Relaxed crystal structures

Eu2Ir2GaC (Immm), relaxed in r2SCAN:
{"group": "Immm", "cell": {"a": 4.192, "b": 6.526, "c": 9.062}, "sites": [["Eu", "4i", 0, 0, 0.3089], ["Ir", "4g", 0, 0.2136, 0], ["Ga", "2b", 0, 0.5, 0.5], ["C", "2d", 0.5, 0, 0.5]]}

Mo2GaC (P63/mmc), relaxed in PBE:
{"group": "P6_3/mmc", "cell": {"a": 3.067, "c": 13.19}, "sites": [["Mo", "4f", "1/3", "2/3", 0.0882], ["Ga", "2d", "1/3", "2/3", 0.75], ["C", "2a", 0, 0, 0]]}

SrGaC3 (P6/mmm), relaxed in r2SCAN:
{"group": "P6/mmm", "cell": {"a": 4.333, "c": 9.367}, "sites": [["Sr", "2e", 0, 0, 0.2673], ["Ga", "2d", "1/3", "2/3", 0.5], ["C", "6j", 0.3331, 0, 0]]}

CaGaC3 (P6/mmm), relaxed in r2SCAN:
{"group": "P6/mmm", "cell": {"a": 4.312, "c": 8.631}, "sites": [["Ca", "2e", 0, 0, 0.2684], ["Ga", "2d", "1/3", "2/3", 0.5], ["C", "6j", 0.3331, 0, 0]]}

CaMgGa2C6 (P6mm), relaxed in r2SCAN:
{"group": "P6mm", "cell": {"a": 4.302, "c": 8.127}, "sites": [["Ca", "1a", 0, 0, 0.2864], ["Mg", "1a", 0, 0, 0.7317], ["Ga", "2b", "1/3", "2/3", 0.5315], ["C", "6d", 0.3336, 0, 0.004]]}

BaMgGa2C6 (P6mm), relaxed in r2SCAN:
{"group": "P6mm", "cell": {"a": 4.309, "c": 8.99}, "sites": [["Ba", "1a", 0, 0, 0.3012], ["Mg", "1a", 0, 0, 0.7471], ["Ga", "2b", "1/3", "2/3", 0.5718], ["C", "6d", 0.3335, 0, 0.003]]}

BaMgGa2C6 (R3m), relaxed in r2SCAN:
{"group": "R3m", "cell": {"a": 4.31, "c": 26.968}, "sites": [["Ba", "3a", 0, 0, 0.0994], ["Mg", "3a", 0, 0, 0.2475], ["Ga", "3a", 0, 0, 0.5228], ["Ga", "3a", 0, 0, 0.8554], ["C", "18c", 0.3332, 0.0002, -0.0005]]}

SrGaC3 (R-3m), relaxed in r2SCAN:
{"group": "R-3m", "cell": {"a": 4.332, "c": 28.067}, "sites": [["Sr", "6c", 0, 0, 0.0779], ["Ga", "6c", 0, 0, 0.3336], ["C", "18g", 0.3334, 0, 0.5]]}

Ca2CuGaC6 (P-6m2), relaxed in r2SCAN:
{"group": "P-6m2", "cell": {"a": 4.3, "c": 8.542}, "sites": [["Ca", "2g", 0, 0, 0.2787], ["Ga", "1d", "1/3", "2/3", 0.5], ["Cu", "1f", "2/3", "1/3", 0.5], ["C", "6l", 0.3333, 0.0001, 0]]}

Ca2PtGaC6 (P-6m2), relaxed in r2SCAN:
{"group": "P-6m2", "cell": {"a": 4.308, "c": 8.585}, "sites": [["Ca", "2g", 0, 0, 0.2795], ["Ga", "1d", "1/3", "2/3", 0.5], ["Pt", "1f", "2/3", "1/3", 0.5], ["C", "6l", 0.3333, 0, 0]]}

Ca2IrGaC6 (P-6m2), relaxed in r2SCAN:
{"group": "P-6m2", "cell": {"a": 4.293, "c": 8.604}, "sites": [["Ca", "2g", 0, 0, 0.2809], ["Ga", "1d", "1/3", "2/3", 0.5], ["Ir", "1f", "2/3", "1/3", 0.5], ["C", "6l", 0.3333, 0, 0]]}

Ca2IrGaC6 (R3m), relaxed in r2SCAN:
{"group": "R3m", "cell": {"a": 4.291, "c": 25.863}, "sites": [["Ca", "3a", 0, 0, 0.0936], ["Ca", "3a", 0, 0, 0.2398], ["Ga", "3a", 0, 0, 0.5001], ["Ir", "3a", 0, 0, 0.8333], ["C", "18c", 0.3333, 0, 0]]}

Ca2IrGaC6 (Pmmm), relaxed in r2SCAN:
{"group": "Pmmm", "cell": {"a": 4.291, "b": 7.464, "c": 8.631}, "sites": [["Ca", "2q", 0, 0, 0.2778], ["Ca", "2t", 0.5, 0.5, 0.2771], ["Ir", "2n", 0, 0.337, 0.5], ["Ga", "2p", 0.5, 0.1759, 0.5], ["C", "2i", 0.3332, 0, 0], ["C", "2k", 0.1668, 0.5, 0], ["C", "4y", 0.1668, 0.1667, 0], ["C", "4y", 0.3336, 0.3334, 0]]}
